Relaxed structures: Fm-3m LiCl(100) on P2/c Lu2WO6(101)

6 cells of LiCl(100) on 1 of Lu2WO6(101), with [001] along [010]; the film is strained by +2.5% and −2.4% in the plane and +0.3% along its normal. The learned potential PET-MAD placed the film on the substrate, for up to three pairs of terminations. DFT then relaxed up to 6 Å on each side of the interface, with the rest of the substrate held and the rest of the film rigid, and the same atoms of each slab alone.

The interface (48 Cl, 48 Li, 28 Lu, 84 O and 14 W atoms), relaxed in r2SCAN+rVV10:
222
Lattice="5.2086 0 0 0 14.8851 0 0 0 51.84" pbc="T T F"
O 2.991 2.24 6.74
O 0.14 6.966 6.947
O 0.239 1.156 7.048
O 2.94 9.695 7.02
O 2.598 14.404 6.998
O 4.887 11.633 7.11
W 3.765 0.77 7.598
Lu 1.447 8.275 7.864
Lu 4.197 5.746 8.036
Lu 1.006 13.185 8.105
Lu 1.475 2.615 8.169
W 3.898 10.627 8.207
O 0.337 4.303 8.76
O 4.512 14.278 8.763
O 2.472 6.706 8.917
O 5.159 9.408 8.851
O 2.625 11.857 8.871
O 3.242 1.659 9.15
O 2.792 4.307 9.568
O 2.664 9.352 9.594
O 5.147 11.844 9.689
O 5.133 6.579 9.772
O 1.838 14.3 9.849
O 0.645 1.72 9.937
W 1.397 5.453 10.176
Lu 3.677 13.162 10.48
Lu 1.234 10.488 10.699
Lu 4.192 2.97 10.752
Lu 3.613 7.866 10.779
W 1.286 0.524 11.207
O 0.748 4.263 11.394
O 1.938 6.59 11.498
O 5.044 9.162 11.734
O 5.064 14.34 11.687
O 2.678 1.754 11.805
O 2.817 11.589 11.805
O 2.411 14.234 12.316
O 0.185 1.783 12.422
O 2.504 9.187 12.398
O 3.386 4.293 12.504
O 0.165 11.478 12.505
O 4.481 6.648 12.606
W 3.932 10.377 12.972
Lu 1.641 3.17 13.256
Lu 3.966 0.46 13.422
Lu 0.957 7.903 13.422
Lu 1.641 12.636 13.589
W 3.932 5.429 13.873
O 4.481 9.158 14.239
O 0.165 4.328 14.339
O 3.386 11.513 14.341
O 2.504 6.619 14.447
O 0.185 14.023 14.423
O 2.411 1.572 14.529
O 2.797 4.208 15.003
O 5.023 6.642 15.109
O 2.705 14.046 15.085
O 5.043 1.452 15.192
O 1.823 9.152 15.191
O 0.727 11.507 15.292
W 1.277 0.351 15.659
Lu 3.568 8.029 15.943
Lu 1.242 5.32 16.109
Lu 4.252 12.762 16.109
Lu 3.568 2.61 16.276
W 1.277 10.288 16.56
O 0.727 14.017 16.926
O 1.823 1.487 17.027
O 5.043 9.187 17.026
O 5.023 3.997 17.11
O 2.705 11.478 17.134
O 2.797 6.431 17.216
O 2.411 9.067 17.69
O 2.504 4.02 17.771
O 0.185 11.502 17.796
O 0.165 6.311 17.879
O 3.386 14.012 17.878
O 4.481 1.481 17.979
W 3.932 5.21 18.346
Lu 1.641 12.889 18.629
Lu 0.957 2.737 18.796
Lu 3.966 10.179 18.796
Lu 1.641 7.469 18.963
W 3.932 0.263 19.247
O 4.481 3.992 19.613
O 3.386 6.346 19.714
O 0.165 14.047 19.713
O 2.522 1.465 19.821
O 0.185 8.856 19.797
O 2.436 11.303 19.893
O 2.675 8.875 20.38
O 2.809 13.935 20.424
O 5.055 1.49 20.461
O 5.062 11.182 20.544
O 1.883 4.001 20.613
O 0.767 6.354 20.682
W 1.302 10.112 21.001
Lu 3.596 2.807 21.376
Lu 4.232 7.62 21.434
Lu 1.238 0.192 21.492
Lu 3.67 12.368 21.726
W 1.326 5.146 21.937
O 5.067 4.1 22.346
O 0.65 8.931 22.276
O 1.84 11.275 22.356
O 5.142 13.708 22.517
O 2.784 1.227 22.589
O 2.658 6.366 22.633
O 3.235 9.026 22.899
O 2.497 3.907 23.116
O 0.097 1.277 23.242
O 0.136 6.419 23.156
O 2.692 13.655 23.424
O 4.555 11.255 23.451
W 4.001 0.076 23.886
Lu 1.477 7.864 23.935
Lu 4.095 5.022 24.141
Lu 1.029 12.362 24.131
Lu 1.533 2.405 24.327
W 3.826 9.784 24.45
O 0.289 3.871 24.977
O 3.183 1.115 25.129
O 0.281 9.374 25.069
O 5.067 14.064 25.057
O 3.153 8.124 25.173
O 2.634 10.958 25.158
Cl 2.967 4.395 26.541
Cl 0.472 6.756 26.491
Li 0.431 4.199 26.803
Li 3.165 7.199 26.875
Cl 0.585 1.671 27.035
Cl 0.316 11.731 26.99
Li 3.188 1.416 27.082
Li 0.6 9.294 27.069
Li 2.907 11.598 27.075
Li 0.21 14.128 27.053
Cl 2.885 13.966 27.317
Cl 3.016 9.342 27.692
Cl 3.064 1.828 29.628
Cl 0.43 4.277 29.555
Li 0.474 1.763 29.666
Cl 3.036 6.65 29.691
Li 2.966 14.131 29.749
Li 3.032 4.26 29.8
Li 0.439 6.734 29.84
Cl 0.415 9.176 29.812
Li 0.385 11.703 29.804
Cl 0.373 14.194 29.757
Cl 2.997 11.729 29.893
Li 3.025 9.245 29.95
Cl 0.413 1.769 32.311
Li 3.018 1.769 32.311
Li 0.413 4.25 32.311
Cl 3.018 4.25 32.311
Cl 0.413 6.73 32.311
Li 3.018 6.73 32.311
Li 0.413 9.211 32.311
Cl 3.018 9.211 32.311
Cl 0.413 11.692 32.311
Li 3.018 11.692 32.311
Li 0.413 14.173 32.311
Cl 3.018 14.173 32.311
Li 0.413 1.769 34.86
Cl 3.018 1.769 34.86
Cl 0.413 4.25 34.86
Li 3.018 4.25 34.86
Li 0.413 6.73 34.86
Cl 3.018 6.73 34.86
Cl 0.413 9.211 34.86
Li 3.018 9.211 34.86
Li 0.413 11.692 34.86
Cl 3.018 11.692 34.86
Cl 0.413 14.173 34.86
Li 3.018 14.173 34.86
Cl 0.413 1.769 37.409
Li 3.018 1.769 37.409
Li 0.413 4.25 37.409
Cl 3.018 4.25 37.409
Cl 0.413 6.73 37.409
Li 3.018 6.73 37.409
Li 0.413 9.211 37.409
Cl 3.018 9.211 37.409
Cl 0.413 11.692 37.409
Li 3.018 11.692 37.409
Li 0.413 14.173 37.409
Cl 3.018 14.173 37.409
Li 0.413 1.769 39.957
Cl 3.018 1.769 39.957
Cl 0.413 4.25 39.957
Li 3.018 4.25 39.957
Li 0.413 6.73 39.957
Cl 3.018 6.73 39.957
Cl 0.413 9.211 39.957
Li 3.018 9.211 39.957
Li 0.413 11.692 39.957
Cl 3.018 11.692 39.957
Cl 0.413 14.173 39.957
Li 3.018 14.173 39.957
Cl 0.412 1.768 42.478
Li 3.032 1.773 42.543
Cl 3.017 4.248 42.478
Li 0.427 4.254 42.543
Cl 0.412 6.729 42.478
Li 3.032 6.735 42.543
Li 0.427 9.216 42.543
Cl 3.017 9.21 42.478
Cl 0.412 11.691 42.478
Li 3.032 11.696 42.543
Li 0.427 14.177 42.543
Cl 3.017 14.172 42.478
Li 0.418 1.771 44.909
Li 3.022 4.252 44.909
Li 0.418 6.733 44.909
Li 3.022 9.214 44.909
Li 0.418 11.694 44.909
Li 3.022 14.175 44.909
Cl 3.021 1.768 45.088
Cl 0.417 4.249 45.088
Cl 3.021 6.73 45.088
Cl 0.417 9.21 45.088
Cl 3.021 11.691 45.088
Cl 0.417 14.172 45.088

The strained slab of Fm-3m LiCl(100) alone (48 Cl and 48 Li atoms), relaxed in r2SCAN+rVV10:
96
Lattice="5.2086 0 0 0 14.8851 0 0 0 32" pbc="T T F"
Cl 0.417 1.765 7.049
Cl 3.016 4.248 7.048
Cl 0.419 6.726 7.049
Cl 3.025 9.21 7.048
Cl 0.418 11.687 7.048
Cl 3.02 14.171 7.049
Li 3.034 1.773 7.238
Li 0.434 4.249 7.237
Li 3.003 6.731 7.239
Li 0.386 9.21 7.234
Li 3.011 11.69 7.238
Li 0.409 14.172 7.236
Li 0.414 1.768 9.578
Li 3.033 4.248 9.579
Li 0.416 6.73 9.579
Li 3.021 9.211 9.58
Li 0.415 11.692 9.581
Li 3.016 14.172 9.571
Cl 3.019 1.766 9.655
Cl 0.414 4.248 9.655
Cl 3.019 6.728 9.656
Cl 0.416 9.209 9.655
Cl 3.02 11.689 9.655
Cl 0.417 14.171 9.654
Cl 0.414 1.767 12.176
Li 3.019 1.767 12.176
Li 0.414 4.248 12.176
Cl 3.019 4.248 12.176
Cl 0.414 6.729 12.176
Li 3.019 6.729 12.176
Li 0.414 9.21 12.176
Cl 3.019 9.21 12.176
Cl 0.414 11.69 12.176
Li 3.019 11.69 12.176
Li 0.414 14.171 12.176
Cl 3.019 14.171 12.176
Li 0.414 1.767 14.724
Cl 3.019 1.767 14.724
Cl 0.414 4.248 14.724
Li 3.019 4.248 14.724
Li 0.414 6.729 14.724
Cl 3.019 6.729 14.724
Cl 0.414 9.21 14.724
Li 3.019 9.21 14.724
Li 0.414 11.69 14.724
Cl 3.019 11.69 14.724
Cl 0.414 14.171 14.724
Li 3.019 14.171 14.724
Cl 0.414 1.767 17.273
Li 3.019 1.767 17.273
Li 0.414 4.248 17.273
Cl 3.019 4.248 17.273
Cl 0.414 6.729 17.273
Li 3.019 6.729 17.273
Li 0.414 9.21 17.273
Cl 3.019 9.21 17.273
Cl 0.414 11.69 17.273
Li 3.019 11.69 17.273
Li 0.414 14.171 17.273
Cl 3.019 14.171 17.273
Li 0.414 1.767 19.822
Cl 3.019 1.767 19.822
Cl 0.414 4.248 19.822
Li 3.019 4.248 19.822
Li 0.414 6.729 19.822
Cl 3.019 6.729 19.822
Cl 0.414 9.21 19.822
Li 3.019 9.21 19.822
Li 0.414 11.69 19.822
Cl 3.019 11.69 19.822
Cl 0.414 14.171 19.822
Li 3.019 14.171 19.822
Cl 0.413 1.766 22.343
Cl 3.018 4.247 22.343
Cl 0.413 6.728 22.343
Cl 3.018 9.209 22.343
Cl 0.413 11.689 22.343
Cl 3.018 14.17 22.343
Li 3.032 1.771 22.407
Li 0.428 4.252 22.407
Li 3.032 6.733 22.407
Li 0.428 9.214 22.407
Li 3.032 11.695 22.407
Li 0.428 14.176 22.407
Li 0.418 1.77 24.773
Li 3.023 4.25 24.773
Li 0.418 6.731 24.773
Li 3.023 9.212 24.773
Li 0.418 11.693 24.773
Li 3.023 14.174 24.773
Cl 3.022 1.766 24.952
Cl 0.418 4.247 24.952
Cl 3.022 6.728 24.952
Cl 0.418 9.209 24.952
Cl 3.022 11.69 24.952
Cl 0.418 14.171 24.952

The interface (48 Cl, 48 Li, 28 Lu, 84 O and 14 W atoms), relaxed in r2SCAN+rVV10:
222
Lattice="5.2086 0 0 0 14.8851 0 0 0 53.76" pbc="T T F"
O 0.003 14.455 7.456
O 2.582 0.904 7.597
O 5.133 2.241 7.764
O 2.532 4.405 7.796
O 2.77 9.547 7.923
O 4.691 11.52 7.884
W 4.18 0.821 8.324
Lu 1.743 2.765 8.748
Lu 3.927 5.226 8.948
W 3.742 10.599 9.042
Lu 0.681 13.131 8.968
Lu 1.467 8.245 9.087
O 4.979 9.341 9.659
O 2.432 11.785 9.671
O 4.326 14.359 9.741
O 3.515 1.955 9.796
O 2.643 6.695 9.812
O 0.354 4.229 9.874
O 0.108 6.708 10.28
O 2.515 9.281 10.518
O 4.926 11.771 10.479
O 0.8 1.724 10.703
O 2.875 4.411 10.665
O 1.746 14.239 10.65
W 1.37 5.447 11.051
Lu 3.564 13.221 11.373
Lu 4.298 2.932 11.553
Lu 3.667 7.785 11.608
Lu 1.172 10.566 11.574
W 1.281 0.55 11.995
O 1.847 6.698 12.334
O 0.731 4.371 12.362
O 5.031 9.175 12.537
O 5.048 14.352 12.505
O 2.697 1.733 12.602
O 2.789 11.588 12.64
O 2.411 14.234 13.141
O 0.185 1.783 13.247
O 2.504 9.187 13.222
O 3.386 4.293 13.329
O 0.165 11.478 13.33
O 4.481 6.648 13.43
W 3.932 10.377 13.797
Lu 1.641 3.17 14.08
Lu 3.966 0.46 14.247
Lu 0.957 7.903 14.247
Lu 1.641 12.636 14.414
W 3.932 5.429 14.698
O 4.481 9.158 15.064
O 0.165 4.328 15.164
O 3.386 11.513 15.165
O 0.185 14.023 15.248
O 2.504 6.619 15.272
O 2.411 1.572 15.354
O 2.797 4.208 15.827
O 5.023 6.642 15.934
O 2.705 14.046 15.909
O 5.043 1.452 16.017
O 1.823 9.152 16.016
O 0.727 11.507 16.117
W 1.277 0.351 16.483
Lu 3.568 8.029 16.767
Lu 1.242 5.32 16.934
Lu 4.252 12.762 16.934
Lu 3.568 2.61 17.101
W 1.277 10.288 17.384
O 0.727 14.017 17.751
O 1.823 1.487 17.852
O 5.023 3.997 17.934
O 5.043 9.187 17.851
O 2.797 6.431 18.04
O 2.705 11.478 17.959
O 2.411 9.067 18.514
O 2.504 4.02 18.596
O 0.185 11.502 18.62
O 0.165 6.311 18.704
O 3.386 14.012 18.703
O 4.481 1.481 18.804
W 3.932 5.21 19.17
Lu 1.641 12.889 19.454
Lu 0.957 2.737 19.621
Lu 3.966 10.179 19.621
Lu 1.641 7.469 19.788
W 3.932 0.263 20.071
O 4.481 3.992 20.438
O 3.386 6.346 20.539
O 0.165 14.047 20.538
O 0.185 8.856 20.621
O 2.521 1.471 20.658
O 2.499 11.329 20.694
O 2.724 8.895 21.217
O 2.792 13.96 21.227
O 5.032 1.491 21.32
O 5.165 11.23 21.263
O 1.799 3.941 21.497
O 0.704 6.313 21.518
W 1.325 10.083 21.801
Lu 3.595 2.869 22.213
Lu 1.257 0.218 22.298
Lu 4.26 7.642 22.313
Lu 3.689 12.349 22.389
W 1.246 5.139 22.809
O 0.77 8.9 23.081
O 1.96 11.207 23.136
O 2.748 6.236 23.233
O 5.192 13.664 23.312
O 5.024 4.049 23.382
O 2.806 1.253 23.464
O 4.629 11.069 23.865
O 2.363 3.915 24.047
O 3.43 8.732 24.02
O 0.232 6.421 24.06
O 0.137 1.2 24.168
O 2.759 13.559 24.154
W 4.086 14.786 24.714
Lu 1.022 12.257 24.823
Lu 3.78 5.347 24.939
Lu 1.571 7.954 24.936
Lu 1.768 2.174 25.112
W 4.028 10.042 25.299
O 2.324 10.337 25.812
O 5.089 13.912 25.896
O 3.098 0.743 25.993
O 2.595 6.569 25.995
O 5.065 8.745 26.091
O 4.886 11.377 26.238
Cl 3.12 3.664 26.984
Cl 0.55 1.639 27.535
Li 4.818 12.69 27.573
Li 2.484 6.248 27.778
Li 2.634 0.546 27.875
Cl 2.407 13.091 27.9
Cl 0.061 5.915 28.144
Li 5.08 8.498 28.063
Li 5.048 3.64 28.452
Cl 2.548 8.45 28.526
Li 2.313 10.773 28.613
Cl 5.119 10.748 28.89
Cl 2.605 0.967 30.612
Cl 5.165 3.337 30.828
Li 5.184 5.932 30.812
Cl 2.575 5.735 30.863
Li 2.554 8.324 30.934
Li 2.521 13.295 30.927
Li 5.175 0.875 31.032
Cl 5.158 13.429 30.969
Li 2.543 3.384 31.114
Cl 5.159 8.262 31.083
Li 5.134 10.787 31.138
Cl 2.539 10.884 31.095
Li 2.551 0.9 33.522
Cl 5.156 0.9 33.522
Cl 2.551 3.381 33.522
Li 5.156 3.381 33.522
Li 2.551 5.862 33.522
Cl 5.156 5.862 33.522
Cl 2.551 8.342 33.522
Li 5.156 8.342 33.522
Li 2.551 10.823 33.522
Cl 5.156 10.823 33.522
Cl 2.551 13.304 33.522
Li 5.156 13.304 33.522
Cl 2.551 0.9 36.07
Li 5.156 0.9 36.07
Li 2.551 3.381 36.07
Cl 5.156 3.381 36.07
Cl 2.551 5.862 36.07
Li 5.156 5.862 36.07
Li 2.551 8.342 36.07
Cl 5.156 8.342 36.07
Cl 2.551 10.823 36.07
Li 5.156 10.823 36.07
Li 2.551 13.304 36.07
Cl 5.156 13.304 36.07
Li 2.551 0.9 38.619
Cl 5.156 0.9 38.619
Cl 2.551 3.381 38.619
Li 5.156 3.381 38.619
Li 2.551 5.862 38.619
Cl 5.156 5.862 38.619
Cl 2.551 8.342 38.619
Li 5.156 8.342 38.619
Li 2.551 10.823 38.619
Cl 5.156 10.823 38.619
Cl 2.551 13.304 38.619
Li 5.156 13.304 38.619
Cl 2.551 0.9 41.168
Li 5.156 0.9 41.168
Li 2.551 3.381 41.168
Cl 5.156 3.381 41.168
Cl 2.551 5.862 41.168
Li 5.156 5.862 41.168
Li 2.551 8.342 41.168
Cl 5.156 8.342 41.168
Cl 2.551 10.823 41.168
Li 5.156 10.823 41.168
Li 2.551 13.304 41.168
Cl 5.156 13.304 41.168
Cl 5.155 0.899 43.689
Cl 2.55 3.38 43.689
Cl 5.155 5.86 43.689
Cl 2.55 8.341 43.689
Cl 5.155 10.822 43.689
Cl 2.55 13.303 43.689
Li 2.565 0.904 43.754
Li 5.17 3.385 43.754
Li 2.565 5.866 43.754
Li 5.17 8.347 43.754
Li 2.565 10.827 43.754
Li 5.17 13.308 43.754
Li 5.16 0.902 46.119
Li 2.555 3.383 46.119
Li 5.16 5.864 46.119
Li 2.555 8.345 46.119
Li 5.16 10.826 46.119
Li 2.555 13.306 46.119
Cl 2.555 0.899 46.298
Cl 5.159 3.38 46.298
Cl 2.555 5.861 46.298
Cl 5.159 8.342 46.298
Cl 2.555 10.822 46.298
Cl 5.159 13.303 46.298
